Relaxed surfaces of TeAl2O6 (P42/mnm)

Miller indices refer to the conventional cell with roughly a = 4.4 Å, c = 8.7 Å. A slab's termination, or an adsorbate's site, needn't be the most stable one. Unless it was free, the lattice is the bulk crystal's, which may come from another functional.

A (110) slab (16 Al, 48 O and 8 Te atoms), relaxed in r2SCAN:
72
Lattice="6.3005 0 0 0 8.724 0 0 0 26.1831" pbc="T T F"
O 0 2.918 7.032
O 0 5.805 7.032
O 0 0 7.093
Al 0 1.413 8.081
Al 0 7.311 8.081
O 1.962 1.484 8.241
O 4.338 1.484 8.241
Te 0 4.362 8.191
O 1.992 4.362 8.249
O 4.309 4.362 8.249
O 1.962 7.24 8.241
O 4.338 7.24 8.241
Te 3.15 0 8.486
Al 3.15 2.954 8.533
Al 3.15 5.77 8.533
O 0 0 9.544
O 0 2.909 9.522
O 0 5.815 9.522
O 3.15 0 10.344
O 3.15 2.892 10.339
O 3.15 5.832 10.339
Te 0 0 11.436
Al 0 2.919 11.396
Al 0 5.805 11.396
O 1.248 1.473 11.502
O 5.053 1.473 11.502
O 1.229 4.362 11.495
O 5.072 4.362 11.495
O 1.248 7.251 11.502
O 5.053 7.251 11.502
Al 3.15 1.449 11.618
Te 3.15 4.362 11.598
Al 3.15 7.275 11.618
O 3.15 0 12.785
O 3.15 2.901 12.813
O 3.15 5.822 12.813
O 0 0 13.398
O 0 2.901 13.37
O 0 5.822 13.37
Al 0 1.449 14.565
Te 0 4.362 14.585
Al 0 7.275 14.565
Te 3.15 0 14.747
O 1.903 1.473 14.681
O 4.398 1.473 14.681
O 1.922 4.362 14.688
O 4.379 4.362 14.688
O 1.903 7.251 14.681
O 4.398 7.251 14.681
Al 3.15 2.919 14.787
Al 3.15 5.805 14.787
O 0 0 15.839
O 0 2.892 15.844
O 0 5.832 15.844
O 3.15 0 16.639
O 3.15 2.909 16.661
O 3.15 5.815 16.661
Al 0 2.954 17.65
Al 0 5.77 17.65
Te 0 0 17.697
O 1.188 1.484 17.942
O 5.113 1.484 17.942
O 1.158 4.362 17.934
O 5.142 4.362 17.934
O 1.188 7.24 17.942
O 5.113 7.24 17.942
Te 3.15 4.362 17.992
Al 3.15 1.413 18.102
Al 3.15 7.311 18.102
O 3.15 0 19.09
O 3.15 2.918 19.152
O 3.15 5.805 19.152

A (101) slab (12 Al, 36 O and 6 Te atoms), relaxed in r2SCAN:
54
Lattice="4.4552 0 0 0 9.7957 0 0 0 25.0851" pbc="T T F"
O 0.638 4.682 7.085
O 1.59 9.58 7.085
O 3.479 1.689 7.23
O 3.204 6.587 7.23
Al 4.386 3.114 7.621
Al 2.297 8.012 7.621
Te 2.305 0.853 8.476
O 1.312 2.503 8.508
Te 4.377 5.751 8.476
O 0.916 7.401 8.508
O 3.396 4.103 8.736
O 3.287 9 8.736
O 0.966 0.209 9.783
O 1.261 5.107 9.783
O 3.15 1.769 9.965
Al 2.175 3.445 9.951
O 3.533 6.667 9.965
Al 0.052 8.343 9.951
O 0.875 2.799 11.104
O 1.353 7.697 11.104
Al 0.024 1.107 11.183
Al 2.203 6.005 11.183
O 3.069 4.341 11.34
O 3.614 9.239 11.34
O 1.359 0.52 12.442
O 0.869 5.418 12.442
Te 0 3.717 12.543
Te 2.228 8.615 12.543
O 3.587 2.016 12.643
O 3.096 6.914 12.643
O 1.386 3.093 13.745
O 0.841 7.991 13.745
Al 2.252 1.429 13.903
Al 4.431 6.327 13.903
O 3.581 4.635 13.981
O 3.102 9.533 13.981
O 0.922 0.767 15.12
Al 2.28 3.989 15.134
O 1.305 5.665 15.12
Al 4.403 8.887 15.134
O 3.194 2.327 15.302
O 3.489 7.225 15.302
O 1.06 3.332 16.349
O 1.168 8.229 16.349
O 3.539 0.033 16.577
Te 0.078 1.683 16.609
O 3.143 4.931 16.577
Te 2.15 6.581 16.609
Al 0.069 4.32 17.464
Al 2.158 9.218 17.464
O 1.251 0.847 17.855
O 0.976 5.745 17.855
O 3.817 2.752 18
O 2.865 7.65 18

A (100) slab (12 Al, 36 O and 6 Te atoms), relaxed in r2SCAN:
54
Lattice="4.4552 0 0 0 8.724 0 0 0 27.146" pbc="T T F"
O 0.705 1.433 7.009
O 0.634 4.362 7.05
O 0.705 7.291 7.009
Te 0.09 0 8.029
Al 0.16 2.968 7.96
Al 0.16 5.756 7.96
O 3.492 1.456 8.779
O 3.514 4.362 8.806
O 3.492 7.268 8.779
O 1.36 0 9.416
O 1.336 2.871 9.384
O 1.336 5.853 9.384
Al 2.262 1.446 10.241
Te 2.25 4.362 10.214
Al 2.262 7.278 10.241
O 3.14 0 11.071
O 3.136 2.888 11.093
O 3.136 5.835 11.093
O 0.912 1.461 11.601
O 0.897 4.362 11.595
O 0.912 7.263 11.601
Te 0.028 0 12.468
Al 0.025 2.921 12.451
Al 0.025 5.803 12.451
O 3.6 1.464 13.329
O 3.615 4.362 13.304
O 3.6 7.26 13.329
O 1.387 0 13.842
O 1.372 2.898 13.817
O 1.372 5.826 13.817
Al 2.252 1.441 14.695
Te 2.256 4.362 14.678
Al 2.252 7.283 14.695
O 3.14 2.901 15.545
O 3.14 5.823 15.545
O 3.124 0 15.551
O 0.908 1.474 16.053
O 0.912 4.362 16.075
O 0.908 7.25 16.053
Te 0.022 0 16.932
Al 0.034 2.916 16.905
Al 0.034 5.808 16.905
O 3.587 4.362 17.73
O 3.564 1.491 17.762
O 3.564 7.233 17.762
O 1.286 0 18.341
O 1.264 2.906 18.367
O 1.264 5.818 18.367
Te 2.318 4.362 19.117
Al 2.388 1.394 19.186
Al 2.388 7.33 19.186
O 2.862 0 20.096
O 2.932 2.929 20.137
O 2.932 5.795 20.137

A (201) slab (20 Al, 60 O and 10 Te atoms), relaxed in r2SCAN:
90
Lattice="4.4552 0 0 0 18.0078 0 0 0 26.3913" pbc="T T F"
O 0.554 6.172 7.129
O 0.705 9.023 7.771
O 3.49 3.206 7.898
Al 4.391 4.675 8.01
O 1.608 1.268 8.153
Te 0.077 7.439 8.46
O 0.592 11.789 8.502
O 3.425 5.893 8.911
O 3.245 16.375 8.927
O 1.347 4.276 8.974
Al 2.308 17.82 9.019
Al 0.119 10.273 9.136
O 0.796 14.555 9.182
Te 2.319 2.597 9.283
O 3.456 8.618 9.503
Al 0.148 12.925 9.736
O 1.327 7.034 9.785
O 3.307 1.053 9.878
O 0.935 17.425 10.021
O 3.483 11.343 10.249
Al 2.241 5.416 10.273
Te 4.398 15.745 10.315
O 1.309 9.776 10.46
O 3.187 3.814 10.553
O 0.992 2.262 10.694
O 3.464 14.132 10.833
Al 2.239 8.223 10.973
O 1.298 12.622 11.143
Al 0.074 0.614 11.189
O 3.124 6.613 11.399
O 0.908 5.059 11.489
Te 2.229 11.027 11.64
O 3.555 17.005 11.578
O 1.296 15.445 11.755
Al 0.061 3.414 11.89
O 3.123 9.378 12.124
Al 2.203 13.865 12.235
O 0.903 7.88 12.271
O 3.649 1.827 12.367
O 1.378 0.276 12.466
Te 0.036 6.252 12.733
O 3.111 12.248 12.798
Al 2.224 16.615 12.886
O 0.874 10.678 12.984
O 3.614 4.604 13.144
O 1.387 3.115 13.248
O 3.102 15.049 13.407
Al 4.452 9.112 13.506
O 0.883 13.479 13.593
Te 2.264 1.467 13.659
O 3.605 7.444 13.925
O 1.421 5.892 14.025
O 3.13 17.847 14.12
Al 4.431 11.862 14.156
O 0.895 16.349 14.267
Al 2.288 4.305 14.501
O 3.524 10.282 14.637
O 1.328 8.722 14.813
Te 0.001 14.7 14.752
O 3.135 2.66 14.902
O 0.897 1.106 14.992
Al 2.302 7.106 15.202
O 3.526 13.105 15.249
Al 0.011 17.504 15.418
O 1.236 11.595 15.558
O 3.219 5.457 15.697
O 0.959 3.905 15.838
O 3.536 15.951 15.931
Al 0.014 2.304 16.118
Te 2.17 9.982 16.077
O 1.255 14.384 16.142
O 3.163 8.302 16.37
O 1.079 6.667 16.513
O 3.555 0.685 16.606
Al 2.376 12.801 16.655
O 1.229 17.109 16.888
Te 0.092 5.122 17.108
O 3.024 11.172 17.209
Al 2.346 15.454 17.256
O 3.575 3.443 17.418
Al 0.08 7.907 17.372
O 1.198 1.826 17.481
O 1.017 9.352 17.464
Te 2.305 0.28 17.931
O 2.819 13.937 17.889
O 3.836 6.451 18.239
Al 2.163 3.045 18.381
O 1.263 4.514 18.494
O 2.932 16.704 18.621
O 2.782 1.547 19.262
